Relaxed surfaces of Li2Na2Mg2Cu6As4S13 (I222)

Miller indices refer to the conventional cell with roughly a = 10.9 Å, b = 10.2 Å, c = 11.1 Å. A slab's termination, or an adsorbate's site, needn't be the most stable one. Unless it was free, the lattice is the bulk crystal's, which may come from another functional.

A (101) slab (8 As, 12 Cu, 4 Li, 4 Mg, 4 Na and 26 S atoms), relaxed in r2SCAN with the first 22 atoms held:
58
Lattice="9.248 0 0 -3.4558 8.5781 0 0 0 28.5222" pbc="T T F"
S 2.004 0.012 12.86
S 8.408 1.798 12.858
As 4.252 6.439 13.12
Na 4.652 0.212 13.154
As 1.329 2.169 13.188
Na 7.334 4.184 13.154
S 2 6.259 13.448
S 4.719 4.289 13.45
Li 7.564 1.137 15.098
Mg -1.989 7.588 15.072
S -0.792 5.414 15.243
S 4.79 7.32 15.201
S 5.13 1.55 15.371
Cu 4.065 3.5 15.422
Cu 1.433 5.277 15.372
As 4.52 0.127 16.969
S 2.218 0.438 16.964
S -0.741 2.436 17.005
Cu 1.478 2.531 16.985
S 2.737 4.396 16.985
As 7.359 4.454 17.001
Cu 3.997 6.262 16.985
S 2.072 3.004 7.22
S 5.617 0.9 7.433
S -1.221 5.618 7.475
Li 1.233 5.153 7.575
Mg 4.309 2.981 7.833
Cu -2.283 7.291 8.34
Cu 7.566 0.643 8.368
Cu 1.498 2.242 9.169
As -1.686 4.281 9.181
As 1.115 8.554 9.236
S 5.275 4.676 9.339
S 2.352 6.6 9.312
Cu 4.605 6.847 9.322
S 0.176 0.284 9.419
Cu 7.822 0.898 10.91
S 5.617 1.155 10.856
Cu -2.108 7.637 10.941
S -1.137 5.636 10.981
S 1.996 3.032 11.146
Li 4.43 3.296 11.244
Mg 1.314 5.39 11.227
Cu 4.235 3.609 18.481
Cu 1.421 5.442 18.476
S -0.791 5.533 18.616
S 4.98 1.515 18.722
S 4.737 7.437 18.708
Mg 7.415 1.18 18.807
Li -2.066 7.594 18.784
As 1.077 1.932 20.48
S 4.842 4.43 20.451
S 1.93 6.257 20.479
As 4.118 6.499 20.775
Na 4.46 0.156 21.003
S 8.204 1.965 21.024
Na -1.752 4.632 20.957
S 1.736 0.006 21.106

A (100) slab (8 As, 12 Cu, 4 Li, 4 Mg, 4 Na and 26 S atoms), relaxed in r2SCAN with the first 20 atoms held:
58
Lattice="10.3505 0 0 0 10.9737 0 0 0 26.3665" pbc="T T F"
S 1.604 4.195 11.739
S 8.747 6.779 11.739
S 4.155 1.8 11.849
S 6.195 9.174 11.849
S 9.219 1.285 12.172
S 1.131 9.688 12.172
Cu 5.175 5.487 12.761
Li 0 5.487 13.144
Li 5.175 0 13.223
As 2.635 2.708 13.196
As 7.81 2.779 13.171
As 2.541 8.195 13.171
As 7.716 8.266 13.196
Cu 0 0 13.605
S 4.044 4.201 14.194
S 6.306 6.772 14.194
S 9.331 3.687 14.517
S 1.02 7.287 14.517
S 6.779 1.292 14.627
S 3.571 9.681 14.627
As 7.617 3.004 7.966
Li 3.942 0.985 8.148
As 2.158 8.63 8.146
S 9.201 9.339 8.646
Cu 0.573 10.556 8.615
S 1.687 1.41 8.782
S 4.185 9.25 8.798
S 5.938 2.179 9.07
S 8.796 4.033 9.497
S 1.673 6.942 9.505
Na 7.595 10.961 10.177
Mg 0.28 2.543 10.419
Cu 5.081 7.933 10.37
Mg 10.21 8.277 10.496
Cu 7.459 5.396 10.616
S 5.271 5.688 10.557
Na 2.918 10.797 10.637
Cu 5.066 3.493 10.697
Cu 3.022 5.584 10.686
Cu 2.284 0.091 15.749
Cu 10.241 1.994 15.67
Na 8.093 5.664 15.729
Cu 8.197 10.876 15.681
S 0.096 10.772 15.81
Mg 5.456 2.945 15.948
Mg 5.035 8.183 15.871
Cu 10.256 8.528 15.996
Na 2.42 5.5 16.19
S 3.62 1.456 16.868
S 6.848 9.519 16.862
S 0.762 3.309 17.297
S 6.863 4.077 17.585
S 9.36 7.211 17.569
S 4.026 7.122 17.72
Cu 5.748 5.905 17.751
Li 9.118 4.505 18.219
As 7.333 7.831 18.22
As 2.442 2.485 18.4

A (011) slab (8 As, 12 Cu, 4 Li, 4 Mg, 4 Na and 26 S atoms), relaxed in r2SCAN with the first 23 atoms held:
58
Lattice="9.248 0 0 3.0549 8.7289 0 0 0 28.6291" pbc="T T F"
As 4.971 0.262 11.609
S 5.773 8.616 11.609
Cu 7.815 2.781 11.668
As 1.884 4.633 11.727
S 6.511 4.619 11.668
Cu 5.207 6.457 11.668
S 2.982 6.636 11.727
Cu 5.183 3.677 13.204
Cu 7.77 5.513 13.306
S 8.514 1.521 13.373
S 8.563 7.586 13.379
S 2.976 3.757 13.456
Mg 11.032 7.827 13.553
Na 1.914 1.358 13.689
S 5.67 2.378 14.94
S 8.455 4.489 15.153
Li 4.826 0.095 15.433
As 7.839 2.266 15.423
Li 1.684 4.524 15.433
As 4.838 6.697 15.442
S 2.536 6.85 15.713
S 2.393 0.053 15.926
Na 4.596 3.261 17.176
S 3.149 6.698 7.407
S 2.504 0.298 7.727
As 8.13 2.6 7.893
Li 4.891 0.49 8.207
S 5.914 2.656 8.2
Li 1.878 4.73 8.156
S 8.686 4.739 8.177
As 5.046 6.968 8.327
Na 11.155 7.919 9.542
Mg 1.938 1.439 9.853
S 8.533 7.631 9.915
S 8.772 1.745 9.956
S 3.038 3.639 9.992
Cu 5.266 3.571 10.102
Cu 7.796 5.54 10.051
Mg 7.798 5.558 17.283
S 1.943 3.16 17.48
S 5.373 5.748 17.458
S 8.844 7.792 17.518
Cu 1.364 1.038 17.645
Cu 11.057 7.834 17.596
S 3.446 8.322 19.058
S 8.388 4.159 19.223
As 10.648 4.5 19.216
S 5.538 1.96 19.367
Cu 7.749 2.055 19.394
Cu 4.687 6.373 19.443
As 7.72 8.563 19.435
Cu 0.822 1.383 20.141
Cu 10.896 8.395 20.2
Mg 4.216 3.498 20.757
S 1.791 3.131 21.001
S 8.999 7.833 21.084
S 4.924 5.58 21.448
Na 7.575 5.507 21.519

A (211) slab (12 As, 18 Cu, 6 Li, 6 Mg, 6 Na and 39 S atoms), relaxed in r2SCAN with the first 33 atoms held:
87
Lattice="9.248 0 0 -0.7184 15.0678 0 0 0 27.7625" pbc="T T F"
Na 4.652 2.131 11.55
Mg 4.008 13.293 11.629
Cu 4.065 6.115 11.831
Cu 3.997 9.288 11.772
As 7.708 0.089 12.716
S 2.737 7.682 12.721
As 7.359 7.74 12.705
S 4.682 11.169 12.733
Li 7.159 11.447 12.688
Li 7.564 3.916 12.753
S 5.13 4.41 12.779
S 5.455 0.101 13.09
S 8.451 9.498 13.522
Cu 1.409 9.248 13.61
S 8.507 6.004 13.735
Cu 1.478 6.075 13.669
Mg 1.467 2.071 13.812
Na 0.823 13.233 13.892
S 8.246 1.905 14.06
S 7.456 13.473 14.094
Cu 4.041 7.744 14.558
S 2.218 4.262 14.716
S 1.897 11.027 14.85
As 4.52 3.997 14.878
As 4.066 11.514 14.946
S 2.664 0.286 15.065
Cu 4.889 0.233 15.245
S 5 6.076 15.691
S 4.741 9.49 15.76
Na 7.389 9.812 15.911
Mg 7.464 5.906 15.991
Cu 7.453 1.902 16.134
Cu 6.803 13.796 16.193
S 8.643 0.025 7.858
S 1.405 11.893 8.227
As 4.339 0.003 8.349
Cu 0.965 1.418 8.327
As 4.053 7.574 8.326
Cu 0.395 13.842 8.267
S 1.789 3.425 8.395
Li 3.757 11.398 8.598
Li 4.111 3.819 8.674
S 1.927 7.747 8.696
S 5.485 1.815 9.004
Cu 7.736 1.617 9.116
Na 7.476 5.614 9.203
Cu 7.142 13.516 9.196
S 4.887 13.403 9.357
S 4.756 9.425 9.647
S 4.776 5.918 9.698
Cu 2.483 0.154 9.907
Mg 7.114 9.554 10.051
As 0.996 11.427 10.35
S 8.234 3.343 10.427
S 7.918 11.8 10.375
As 1.217 3.796 10.522
S 8.482 7.682 10.691
Cu 1.491 7.839 10.855
S 1.567 13.434 11.319
S 1.927 1.789 11.413
S 8.226 3.794 16.992
Li 1.474 4.198 17.03
S 6.183 0.273 17.063
As 1.687 0.657 17.071
S 8.382 7.739 17.211
Li 1.142 11.401 17.213
As 1.455 7.632 17.311
S 7.811 12.171 17.395
S 2.896 2.305 17.897
Cu 4.075 13.835 17.929
Cu 5.114 1.938 18.084
S 1.863 13.913 18.15
Mg 4.127 9.618 18.286
Na 4.549 6.014 18.602
S 1.712 9.464 18.57
S 1.824 5.918 18.667
Mg -0.473 13.982 18.746
Cu 7.016 8.064 18.782
S 4.577 11.959 18.948
Cu 7.204 0.536 19.082
As 7.786 4.023 19.285
S 5.61 3.613 19.408
As 6.718 11.755 19.469
S 8.613 2.043 19.933
S 5.281 8.296 19.887
Na 1.741 3.471 20.16
S 7.067 13.811 20.376
